Relaxed structures from a DFT study of CH2CNCH adsorbed on Al-terminated RuAl(100)

They can include metastable forms and reference structures, such as a clean host or a free molecule. Learned potentials proposed many of the starting structures, and made any amorphous part.

A slab (Al48C3H3NRu36), relaxed in rev-vdW-DF2 with the first 48 atoms held:
91
Lattice="10.7907 0 0 -4.1503 9.9606 0 0 0 25" pbc="T T F"
Al 0 0 6
Al 4.15 0.83 6
Al 8.3 1.66 6
Al 1.66 2.49 6
Al 5.81 3.32 6
Al -0.83 4.15 6
Al 3.32 4.98 6
Al 7.471 5.81 6
Al 0.83 6.64 6
Al 4.98 7.471 6
Al -1.66 8.3 6
Al 2.49 9.131 6
Ru 2.075 0.415 7.496
Ru 6.225 1.245 7.496
Ru -0.415 2.075 7.496
Ru 3.735 2.905 7.496
Ru 7.886 3.735 7.496
Ru 1.245 4.565 7.496
Ru 5.395 5.395 7.496
Ru -1.245 6.225 7.496
Ru 2.905 7.056 7.496
Ru 7.055 7.886 7.496
Ru 0.415 8.716 7.496
Ru 4.565 9.546 7.496
Al 0 0 8.993
Al 4.15 0.83 8.993
Al 8.3 1.66 8.993
Al 1.66 2.49 8.993
Al 5.81 3.32 8.993
Al -0.83 4.15 8.993
Al 3.32 4.98 8.993
Al 7.471 5.81 8.993
Al 0.83 6.64 8.993
Al 4.98 7.471 8.993
Al -1.66 8.3 8.993
Al 2.49 9.131 8.993
Ru 2.075 0.415 10.489
Ru 6.225 1.245 10.489
Ru -0.415 2.075 10.489
Ru 3.735 2.905 10.489
Ru 7.886 3.735 10.489
Ru 1.245 4.565 10.489
Ru 5.395 5.395 10.489
Ru -1.245 6.225 10.489
Ru 2.905 7.056 10.489
Ru 7.055 7.886 10.489
Ru 0.415 8.716 10.489
Ru 4.565 9.546 10.489
Al 0.001 0.007 11.97
Al 4.161 0.799 11.973
Al 8.31 1.668 11.98
Al 1.626 2.486 11.974
Al 5.853 3.329 11.974
Al -0.833 4.143 11.985
Al 3.317 5.018 11.98
Al 7.463 5.797 11.979
Al 0.831 6.641 11.977
Al 4.978 7.455 11.975
Al -1.654 8.301 11.97
Al 2.488 9.128 11.974
Ru 3.748 2.907 13.365
Ru 2.097 0.435 13.516
Ru 6.205 1.261 13.518
Ru 1.282 4.543 13.539
Ru -1.247 6.223 13.534
Ru 2.901 7.052 13.542
Ru 7.057 7.879 13.514
Ru 0.411 8.738 13.542
Ru 4.573 9.541 13.516
Ru -0.396 2.078 13.571
Ru 7.866 3.728 13.561
Ru 5.372 5.349 13.567
Al 8.285 1.648 14.786
Al -0.828 4.148 14.789
Al 7.45 5.803 14.8
Al 0.83 6.656 14.773
Al 4.981 7.453 14.787
Al -1.662 8.322 14.789
Al 2.489 9.151 14.785
Al -4.127 9.956 14.785
Al 4.145 0.843 14.95
Al 1.707 2.462 14.908
Al 5.772 3.301 14.991
Al 3.332 5.018 14.968
C 3.986 2.16 16.505
N 2.751 2.732 16.561
C 2.548 4.117 16.56
C 5.151 2.861 16.98
H 1.694 4.444 17.177
H 5.97 2.209 17.315
H 4.999 3.744 17.616

A slab (Al48C3H3NRu36), relaxed in rev-vdW-DF2 with the first 48 atoms held:
91
Lattice="10.7907 0 0 -4.1503 9.9606 0 0 0 25" pbc="T T F"
Al 0 0 6
Al 4.15 0.83 6
Al 8.3 1.66 6
Al 1.66 2.49 6
Al 5.81 3.32 6
Al -0.83 4.15 6
Al 3.32 4.98 6
Al 7.471 5.81 6
Al 0.83 6.64 6
Al 4.98 7.471 6
Al -1.66 8.3 6
Al 2.49 9.131 6
Ru 2.075 0.415 7.496
Ru 6.225 1.245 7.496
Ru -0.415 2.075 7.496
Ru 3.735 2.905 7.496
Ru 7.886 3.735 7.496
Ru 1.245 4.565 7.496
Ru 5.395 5.395 7.496
Ru -1.245 6.225 7.496
Ru 2.905 7.056 7.496
Ru 7.055 7.886 7.496
Ru 0.415 8.716 7.496
Ru 4.565 9.546 7.496
Al 0 0 8.993
Al 4.15 0.83 8.993
Al 8.3 1.66 8.993
Al 1.66 2.49 8.993
Al 5.81 3.32 8.993
Al -0.83 4.15 8.993
Al 3.32 4.98 8.993
Al 7.471 5.81 8.993
Al 0.83 6.64 8.993
Al 4.98 7.471 8.993
Al -1.66 8.3 8.993
Al 2.49 9.131 8.993
Ru 2.075 0.415 10.489
Ru 6.225 1.245 10.489
Ru -0.415 2.075 10.489
Ru 3.735 2.905 10.489
Ru 7.886 3.735 10.489
Ru 1.245 4.565 10.489
Ru 5.395 5.395 10.489
Ru -1.245 6.225 10.489
Ru 2.905 7.056 10.489
Ru 7.055 7.886 10.489
Ru 0.415 8.716 10.489
Ru 4.565 9.546 10.489
Al 10.788 0 11.97
Al 4.149 0.835 11.986
Al 8.283 1.653 11.98
Al 1.657 2.504 11.974
Al 5.812 3.301 11.976
Al -0.826 4.156 11.973
Al 3.319 4.969 11.967
Al 7.485 5.813 11.97
Al 0.823 6.648 11.992
Al 4.978 7.473 11.968
Al -1.653 8.3 11.975
Al 2.499 9.131 11.988
Ru 2.078 0.429 13.519
Ru -0.425 2.076 13.519
Ru 3.736 2.891 13.526
Ru 7.888 3.734 13.522
Ru 1.239 4.597 13.544
Ru 5.41 5.388 13.51
Ru 2.892 7.044 13.496
Ru 7.053 7.884 13.517
Ru 0.436 8.74 13.51
Ru 4.558 9.541 13.541
Ru 6.197 1.199 13.569
Ru -1.218 6.233 13.55
Al 0.006 0 14.784
Al 8.278 1.652 14.795
Al 1.655 2.513 14.785
Al 5.807 3.299 14.783
Al -0.826 4.153 14.804
Al 3.329 4.979 14.77
Al 7.488 5.817 14.789
Al 4.958 7.454 14.778
Al -1.637 8.318 14.764
Al 4.091 0.836 15.003
Al 0.841 6.686 15.026
Al 2.528 9.066 14.969
C 1.629 8.573 16.788
C 4.514 0.695 16.984
C 1.24 7.18 17.014
H 2.099 6.538 17.262
N 1.015 9.591 17.274
H 4.522 1.49 17.748
H 0.425 7.044 17.742

A slab (Al48C3H3NRu36), relaxed in rev-vdW-DF2 with the first 48 atoms held:
91
Lattice="10.7907 0 0 -4.1503 9.9606 0 0 0 25" pbc="T T F"
Al 0 0 6
Al 4.15 0.83 6
Al 8.3 1.66 6
Al 1.66 2.49 6
Al 5.81 3.32 6
Al -0.83 4.15 6
Al 3.32 4.98 6
Al 7.471 5.81 6
Al 0.83 6.64 6
Al 4.98 7.471 6
Al -1.66 8.3 6
Al 2.49 9.131 6
Ru 2.075 0.415 7.496
Ru 6.225 1.245 7.496
Ru -0.415 2.075 7.496
Ru 3.735 2.905 7.496
Ru 7.886 3.735 7.496
Ru 1.245 4.565 7.496
Ru 5.395 5.395 7.496
Ru -1.245 6.225 7.496
Ru 2.905 7.056 7.496
Ru 7.055 7.886 7.496
Ru 0.415 8.716 7.496
Ru 4.565 9.546 7.496
Al 0 0 8.993
Al 4.15 0.83 8.993
Al 8.3 1.66 8.993
Al 1.66 2.49 8.993
Al 5.81 3.32 8.993
Al -0.83 4.15 8.993
Al 3.32 4.98 8.993
Al 7.471 5.81 8.993
Al 0.83 6.64 8.993
Al 4.98 7.471 8.993
Al -1.66 8.3 8.993
Al 2.49 9.131 8.993
Ru 2.075 0.415 10.489
Ru 6.225 1.245 10.489
Ru -0.415 2.075 10.489
Ru 3.735 2.905 10.489
Ru 7.886 3.735 10.489
Ru 1.245 4.565 10.489
Ru 5.395 5.395 10.489
Ru -1.245 6.225 10.489
Ru 2.905 7.056 10.489
Ru 7.055 7.886 10.489
Ru 0.415 8.716 10.489
Ru 4.565 9.546 10.489
Al 4.152 0.82 11.968
Al 8.309 1.662 11.972
Al 1.654 2.496 11.97
Al 5.809 3.33 11.97
Al -0.82 4.126 11.975
Al 3.327 4.987 11.98
Al 7.438 5.811 11.982
Al 0.857 6.643 11.981
Al 4.978 7.465 11.985
Al -1.671 8.328 11.962
Al 2.494 9.123 11.972
Al 6.639 9.954 11.982
Ru -1.252 6.232 13.405
Ru 2.072 0.429 13.518
Ru 6.226 1.241 13.517
Ru 3.738 2.897 13.521
Ru 7.903 3.764 13.509
Ru 1.226 4.579 13.529
Ru 0.419 8.686 13.537
Ru 4.568 9.546 13.53
Ru -0.416 2.086 13.558
Ru 5.408 5.397 13.563
Ru 2.888 7.052 13.559
Ru 7.066 7.85 13.573
Al 4.148 0.81 14.786
Al 8.293 1.689 14.785
Al 1.658 2.515 14.797
Al 5.832 3.319 14.78
Al 3.314 4.969 14.79
Al 4.967 7.466 14.809
Al -1.651 8.297 14.768
Al 2.491 9.131 14.802
Al -4.144 9.953 14.792
Al -0.834 4.184 14.9
Al 7.469 5.77 15.021
Al 0.843 6.602 14.976
N -1.124 5.268 16.563
C -0.296 6.298 16.633
C 8.28 5.419 16.892
H -0.643 7.108 17.313
C 7.798 5.28 18.133
H 6.734 5.423 18.335
H 8.436 5.013 18.983

A slab (Al48C3H3NRu36), relaxed in rev-vdW-DF2 with the first 48 atoms held:
91
Lattice="10.7907 0 0 -4.1503 9.9606 0 0 0 25" pbc="T T F"
Al 0 0 6
Al 4.15 0.83 6
Al 8.3 1.66 6
Al 1.66 2.49 6
Al 5.81 3.32 6
Al -0.83 4.15 6
Al 3.32 4.98 6
Al 7.471 5.81 6
Al 0.83 6.64 6
Al 4.98 7.471 6
Al -1.66 8.3 6
Al 2.49 9.131 6
Ru 2.075 0.415 7.496
Ru 6.225 1.245 7.496
Ru -0.415 2.075 7.496
Ru 3.735 2.905 7.496
Ru 7.886 3.735 7.496
Ru 1.245 4.565 7.496
Ru 5.395 5.395 7.496
Ru -1.245 6.225 7.496
Ru 2.905 7.056 7.496
Ru 7.055 7.886 7.496
Ru 0.415 8.716 7.496
Ru 4.565 9.546 7.496
Al 0 0 8.993
Al 4.15 0.83 8.993
Al 8.3 1.66 8.993
Al 1.66 2.49 8.993
Al 5.81 3.32 8.993
Al -0.83 4.15 8.993
Al 3.32 4.98 8.993
Al 7.471 5.81 8.993
Al 0.83 6.64 8.993
Al 4.98 7.471 8.993
Al -1.66 8.3 8.993
Al 2.49 9.131 8.993
Ru 2.075 0.415 10.489
Ru 6.225 1.245 10.489
Ru -0.415 2.075 10.489
Ru 3.735 2.905 10.489
Ru 7.886 3.735 10.489
Ru 1.245 4.565 10.489
Ru 5.395 5.395 10.489
Ru -1.245 6.225 10.489
Ru 2.905 7.056 10.489
Ru 7.055 7.886 10.489
Ru 0.415 8.716 10.489
Ru 4.565 9.546 10.489
Al 4.125 0.824 11.976
Al 8.33 1.663 11.962
Al 1.667 2.487 11.97
Al 5.808 3.35 11.982
Al -0.845 4.148 11.972
Al 3.324 4.992 11.978
Al 7.462 5.804 11.976
Al 0.838 6.645 11.972
Al 4.978 7.462 11.981
Al -1.661 8.308 11.972
Al 2.498 9.103 11.982
Al 6.639 9.959 11.978
Ru 6.234 1.25 13.406
Ru -0.402 2.08 13.517
Ru 3.762 2.893 13.514
Ru 1.239 4.566 13.52
Ru -1.251 6.223 13.519
Ru 7.057 7.89 13.528
Ru 0.428 8.741 13.523
Ru 4.539 9.537 13.546
Ru 2.084 0.42 13.559
Ru 7.849 3.718 13.567
Ru 5.396 5.379 13.559
Ru 2.902 7.07 13.564
Al 10.776 0.006 14.791
Al 8.3 1.649 14.77
Al 1.69 2.501 14.791
Al -0.843 4.142 14.787
Al 3.316 4.965 14.784
Al 7.466 5.816 14.804
Al 0.82 6.658 14.785
Al 4.983 7.46 14.807
Al -1.636 8.305 14.79
Al 4.182 0.836 14.9
Al 5.772 3.322 15.018
Al 2.449 9.115 14.978
C 6.297 0.301 16.629
N 5.265 1.128 16.563
C 5.419 2.514 16.891
H 7.108 0.648 17.309
C 5.281 2.999 18.131
H 5.428 4.062 18.331
H 5.012 2.363 18.982

A slab (Al48C3H3NRu36), relaxed in rev-vdW-DF2 with the first 48 atoms held:
91
Lattice="10.7907 0 0 -4.1503 9.9606 0 0 0 25" pbc="T T F"
Al 0 0 6
Al 4.15 0.83 6
Al 8.3 1.66 6
Al 1.66 2.49 6
Al 5.81 3.32 6
Al -0.83 4.15 6
Al 3.32 4.98 6
Al 7.471 5.81 6
Al 0.83 6.64 6
Al 4.98 7.471 6
Al -1.66 8.3 6
Al 2.49 9.131 6
Ru 2.075 0.415 7.496
Ru 6.225 1.245 7.496
Ru -0.415 2.075 7.496
Ru 3.735 2.905 7.496
Ru 7.886 3.735 7.496
Ru 1.245 4.565 7.496
Ru 5.395 5.395 7.496
Ru -1.245 6.225 7.496
Ru 2.905 7.056 7.496
Ru 7.055 7.886 7.496
Ru 0.415 8.716 7.496
Ru 4.565 9.546 7.496
Al 0 0 8.993
Al 4.15 0.83 8.993
Al 8.3 1.66 8.993
Al 1.66 2.49 8.993
Al 5.81 3.32 8.993
Al -0.83 4.15 8.993
Al 3.32 4.98 8.993
Al 7.471 5.81 8.993
Al 0.83 6.64 8.993
Al 4.98 7.471 8.993
Al -1.66 8.3 8.993
Al 2.49 9.131 8.993
Ru 2.075 0.415 10.489
Ru 6.225 1.245 10.489
Ru -0.415 2.075 10.489
Ru 3.735 2.905 10.489
Ru 7.886 3.735 10.489
Ru 1.245 4.565 10.489
Ru 5.395 5.395 10.489
Ru -1.245 6.225 10.489
Ru 2.905 7.056 10.489
Ru 7.055 7.886 10.489
Ru 0.415 8.716 10.489
Ru 4.565 9.546 10.489
Al 4.182 0.842 11.978
Al 8.29 1.646 11.982
Al 1.678 2.507 11.982
Al 5.785 3.311 11.982
Al -0.828 4.179 11.977
Al 3.3 4.966 11.989
Al 7.466 5.813 11.966
Al 0.834 6.617 11.983
Al 4.976 7.483 11.975
Al -1.654 8.287 11.964
Al 2.5 9.14 11.981
Al 6.631 9.955 11.965
Ru -0.415 2.11 13.432
Ru 2.093 0.416 13.462
Ru 7.884 3.721 13.485
Ru 5.374 5.399 13.524
Ru -1.245 6.217 13.535
Ru 2.905 7.054 13.527
Ru 7.055 7.894 13.519
Ru 0.429 8.708 13.522
Ru 6.268 1.256 13.573
Ru 3.7 2.889 13.584
Ru 1.209 4.512 13.601
Ru 4.577 9.576 13.572
Al 0.041 0.057 14.767
Al 4.159 0.818 14.789
Al 5.819 3.328 14.79
Al 3.291 4.971 14.811
Al 7.464 5.798 14.752
Al 0.827 6.618 14.798
Al 4.984 7.488 14.797
Al -1.661 8.312 14.773
Al 2.504 9.132 14.814
Al 8.401 1.707 14.981
Al 1.587 2.408 15.009
Al -0.89 4.163 14.982
C 9.427 2.416 16.699
C 0.9 1.579 16.78
C -1.474 3.809 17.033
H 8.306 4.228 17.089
N -0.328 1.761 17.166
H 1.488 0.916 17.442
H -0.786 4.192 17.798
